Relaxed point defects in MgS2Ra2H2 (P-4m2)

Each is one defect in a periodic cell, named by the atoms that it adds and removes. Nearby atoms may have rearranged, and its site needn't be the most stable one. Unless it was free, the lattice is the bulk crystal's, which may come from another functional.

K in place of one Ra atom (H16KMg8Ra15S16, charge -1), relaxed in r2SCAN:
56
Lattice="-8.3725 -8.3725 0 8.3725 -8.3725 0 0 -8.3725 9.6634" pbc="T T T"
Mg -4.185 -12.559 0.001
Mg -4.178 -8.369 0.001
Mg 4.188 -8.368 0.001
Mg -4.178 -4.187 0
S 0.002 -14.649 1.39
S -4.182 -10.464 1.435
S 4.19 -10.463 1.434
S 0.003 -10.436 1.403
S -4.179 -6.277 1.433
S 4.186 -6.277 1.431
S 0.003 -2.119 1.402
S 0.003 -6.277 1.469
Ra -2.071 -16.739 3.123
Ra 2.082 -16.738 3.12
Ra -2.068 -12.562 3.124
Ra 2.082 -12.561 3.122
Ra 6.289 -12.551 3.124
Ra -6.273 -12.548 3.12
Ra -2.085 -8.378 3.122
Ra 2.096 -8.377 3.12
H -2.143 -14.648 4.749
H 0.008 -20.911 4.848
H 0.009 -16.808 4.752
H -6.264 -14.651 4.843
H 2.145 -14.65 4.751
H 6.266 -14.649 4.844
H -4.179 -12.54 4.837
H 0.006 -12.491 4.752
H 4.192 -12.541 4.835
H -6.269 -10.467 4.843
H -2.105 -10.459 4.846
H 2.103 -10.461 4.844
H 6.266 -10.466 4.845
H -4.18 -8.388 4.835
H 0.009 -8.389 4.848
H 4.195 -8.39 4.836
K 0.001 -14.649 6.397
Ra 0.003 -18.749 6.557
Ra -4.097 -14.646 6.55
Ra 4.098 -14.648 6.551
Ra 0.002 -10.551 6.556
Ra -4.185 -10.463 6.573
Ra 4.189 -10.464 6.574
Ra 0 -6.278 6.561
S -2.088 -20.927 8.235
S 2.102 -20.927 8.238
S -6.271 -16.746 8.237
S 6.285 -16.747 8.236
S -2.104 -16.737 8.254
S 2.116 -16.735 8.257
S -2.104 -12.562 8.253
S 2.116 -12.564 8.257
Mg 0.003 -16.673 9.625
Mg 0.003 -12.627 9.624
Mg 0.003 -20.908 9.655
Mg 0.003 -8.391 9.655

K in place of one Ra atom (H16KMg8Ra15S16, charge +1), loosely relaxed in r2SCAN:
56
Lattice="-8.3725 -8.3725 0 8.3725 -8.3725 0 0 -8.3725 9.6634" pbc="T T T"
Mg -0.036 -16.687 0.004
Mg 4.174 -8.363 0.027
S -0.008 -14.579 1.422
S -4.204 -10.449 1.424
S -0.052 -10.43 1.409
S 4.241 -10.435 1.443
S -4.167 -6.25 1.407
S 4.173 -6.245 1.424
S -0.03 -2.063 1.408
S -0.042 -6.265 1.456
Ra 2.138 -12.433 2.725
Ra 2.111 -16.802 2.932
Ra -2.176 -12.53 2.997
Ra -6.309 -12.559 3.113
Ra 2.066 -8.328 3.126
Ra -2.045 -16.644 3.185
Ra 6.263 -12.548 3.161
Ra -2.092 -8.331 3.165
H 1.867 -10.663 4.749
H -2.124 -18.797 4.838
H 4.06 -16.614 4.817
H 0.188 -16.499 4.801
H 1.296 -14.68 4.785
H -6.263 -14.631 4.839
H -1.935 -14.448 4.841
H 3.944 -12.711 4.758
H -4.186 -12.516 4.783
H -1.992 -10.55 4.836
H -6.28 -10.412 4.758
H 4.174 -8.359 4.824
H -0.002 -20.866 4.855
H 6.24 -14.627 4.908
H 0.003 -8.359 4.892
H 1.797 -14.125 4.979
Ra 0.02 -18.697 6.516
Ra -4.117 -14.604 6.529
Ra 4.115 -10.482 6.503
Ra -4.218 -10.441 6.514
Ra 0.029 -6.217 6.564
Ra 4.174 -14.648 6.692
Ra -0.018 -10.426 6.698
K -0.176 -14.708 6.868
S -2.145 -20.883 8.205
S -2.128 -16.771 8.222
S 6.268 -16.702 8.238
S 2.059 -12.558 8.212
S -2.081 -12.506 8.207
S 2.105 -20.866 8.283
S -6.29 -16.717 8.256
S 2.104 -16.727 8.276
Mg -0.07 -20.867 9.595
Mg -4.159 -16.728 9.63
Mg -0.029 -16.697 9.646
Mg -4.097 -12.525 9.611
Mg 4.117 -12.516 9.644
Mg -0.02 -12.578 9.654

K in place of one Ra atom (H16KMg8Ra15S16, charge +3), loosely relaxed in r2SCAN:
56
Lattice="-8.3725 -8.3725 0 8.3725 -8.3725 0 0 -8.3725 9.6634" pbc="T T T"
S -4.19 -10.474 1.338
S -4.137 -6.274 1.342
S -0.005 -6.282 1.345
S 4.13 -6.29 1.344
S 0.011 -10.504 1.397
S 4.183 -10.47 1.399
S -0.021 -2.064 1.397
S -0.002 -14.657 1.536
Ra 2.21 -16.857 2.727
Ra -2.212 -12.459 2.734
Ra -2.185 -16.823 2.839
Ra 2.185 -12.49 2.833
Ra -6.313 -12.606 3.126
Ra 6.31 -12.602 3.123
Ra -2.066 -8.332 3.121
Ra 2.066 -8.336 3.114
H -1.982 -18.7 4.741
H 1.959 -18.676 4.722
H 4.028 -16.62 4.732
H -4.017 -12.705 4.74
H -1.982 -10.62 4.721
H 1.962 -10.614 4.738
H -4.054 -16.619 4.757
H 4.054 -12.683 4.751
H -8.366 -12.568 4.842
H -0.001 -8.372 4.839
H -6.26 -14.652 4.862
H 6.247 -14.659 4.863
H 0.999 -15.624 5.062
H -0.751 -13.477 5.06
H -1.254 -13.141 5.535
H 1.412 -16.046 5.558
Ra -4.192 -10.473 6.428
Ra 4.181 -10.474 6.444
Ra -0.008 -6.271 6.535
Ra -0.007 -18.9 6.623
Ra 4.215 -14.654 6.639
Ra -0.006 -10.415 6.628
Ra -4.222 -14.65 6.654
K -0.008 -14.659 7.353
S -2.074 -16.809 8.148
S 2.069 -12.51 8.144
S 2.111 -20.94 8.241
S 2.084 -16.815 8.16
S 6.256 -16.737 8.236
S -2.087 -12.495 8.157
S -2.107 -20.952 8.257
S -6.271 -16.735 8.26
Mg 0.012 -20.974 9.614
Mg -4.081 -16.757 9.571
Mg -0.005 -16.817 9.649
Mg 4.098 -16.777 9.588
Mg 8.349 -16.712 9.614
Mg 4.075 -12.558 9.567
Mg -4.102 -12.533 9.587
Mg -0.004 -12.494 9.644

K in place of one Ra atom (H16KMg8Ra15S16, atomic moments summing to 0.2 μB), loosely relaxed in r2SCAN:
56
Lattice="-8.3725 -8.3725 0 8.3725 -8.3725 0 0 -8.3725 9.6634" pbc="T T T"
Mg -4.195 -12.505 0.008
Mg 4.173 -8.345 0.022
S -0.007 -14.601 1.376
S -4.158 -10.426 1.419
S -0.021 -10.405 1.402
S -4.197 -6.239 1.417
S 4.2 -6.235 1.425
S -0.038 -2.053 1.405
S 4.189 -10.404 1.464
S -0.039 -6.234 1.45
Ra 2.12 -16.812 2.863
Ra 2.08 -12.451 2.937
Ra -6.284 -12.547 3.096
Ra -2.108 -12.52 3.106
Ra 6.251 -12.518 3.14
Ra -2.1 -8.306 3.142
Ra 2.089 -8.304 3.114
Ra -2.072 -16.65 3.152
H 2.083 -18.768 4.743
H 0 -20.859 4.838
H -2.096 -18.766 4.838
H -4.186 -16.7 4.831
H 4.057 -16.601 4.788
H 0.244 -16.527 4.788
H -6.277 -14.602 4.839
H -2.111 -14.565 4.81
H 4.043 -12.629 4.801
H -4.198 -12.496 4.814
H 2.06 -10.454 4.773
H -2.102 -10.43 4.84
H 1.31 -15.333 4.941
H 1.758 -14.649 4.923
H 6.233 -14.602 4.891
H 0.002 -8.337 4.862
Ra 0.024 -18.701 6.524
Ra -4.152 -14.59 6.549
Ra -4.224 -10.406 6.519
Ra 4.147 -10.441 6.525
Ra 0.006 -10.483 6.568
Ra 0.008 -6.22 6.562
Ra 4.141 -14.609 6.661
K -0.219 -14.582 6.755
S -2.119 -20.878 8.202
S 2.083 -20.851 8.244
S -2.109 -16.729 8.222
S 6.248 -16.697 8.206
S -6.28 -16.711 8.256
S 2.103 -16.695 8.265
S -2.131 -12.465 8.259
S 2.094 -12.514 8.274
Mg -0.046 -20.856 9.615
Mg -4.143 -16.702 9.628
Mg -0.013 -16.663 9.638
Mg 8.319 -16.707 9.618
Mg -0.025 -12.548 9.647
Mg 4.191 -20.859 9.658

K in place of one Ra atom (H16KMg8Ra15S16, charge +2, atomic moments summing to 0.2 μB), loosely relaxed in r2SCAN:
56
Lattice="-8.3725 -8.3725 0 8.3725 -8.3725 0 0 -8.3725 9.6634" pbc="T T T"
S -0.005 -14.663 1.269
S -4.178 -6.286 1.338
S 4.177 -6.279 1.348
S -4.183 -10.471 1.387
S -0.002 -10.506 1.377
S 0.003 -6.282 1.392
S 0.001 -2.062 1.389
S 4.184 -10.46 1.462
Ra 2.15 -16.796 2.791
Ra -2.134 -12.518 2.802
Ra -2.104 -16.759 2.862
Ra 2.1 -12.564 2.869
Ra -6.292 -12.596 3.121
Ra 6.296 -12.592 3.101
Ra -2.08 -8.337 3.108
Ra 2.089 -8.345 3.108
H -1.972 -18.693 4.723
H 1.985 -18.709 4.714
H -4.028 -16.602 4.743
H 4.064 -16.637 4.721
H -4.035 -12.686 4.737
H 4.054 -12.689 4.736
H -2.013 -10.574 4.701
H 1.981 -10.607 4.719
H 0.004 -20.917 4.839
H 0.005 -8.402 4.835
H -6.242 -14.655 4.863
H 6.234 -14.653 4.852
H 1.255 -15.852 5.237
H -1.105 -13.258 5.259
H 1.715 -16.337 5.662
H -1.666 -12.881 5.674
Ra -4.187 -10.46 6.42
Ra 4.187 -10.463 6.399
Ra -0.007 -6.286 6.524
Ra 0.007 -18.824 6.576
Ra 4.163 -14.669 6.612
Ra -4.178 -14.649 6.639
Ra -0.008 -10.498 6.555
K -0.004 -14.647 7.151
S -2.124 -20.913 8.177
S 2.121 -20.906 8.186
S -6.249 -16.786 8.177
S -2.075 -16.79 8.172
S 6.253 -16.778 8.177
S 2.082 -12.518 8.178
S 2.104 -16.812 8.253
S -2.103 -12.491 8.27
Mg -0.001 -20.94 9.543
Mg -0.005 -8.388 9.537
Mg -4.113 -16.787 9.574
Mg 4.146 -16.794 9.614
Mg -4.15 -12.505 9.625
Mg 4.115 -12.531 9.581
Mg -0.001 -16.774 9.651
Mg 0.006 -12.531 9.656
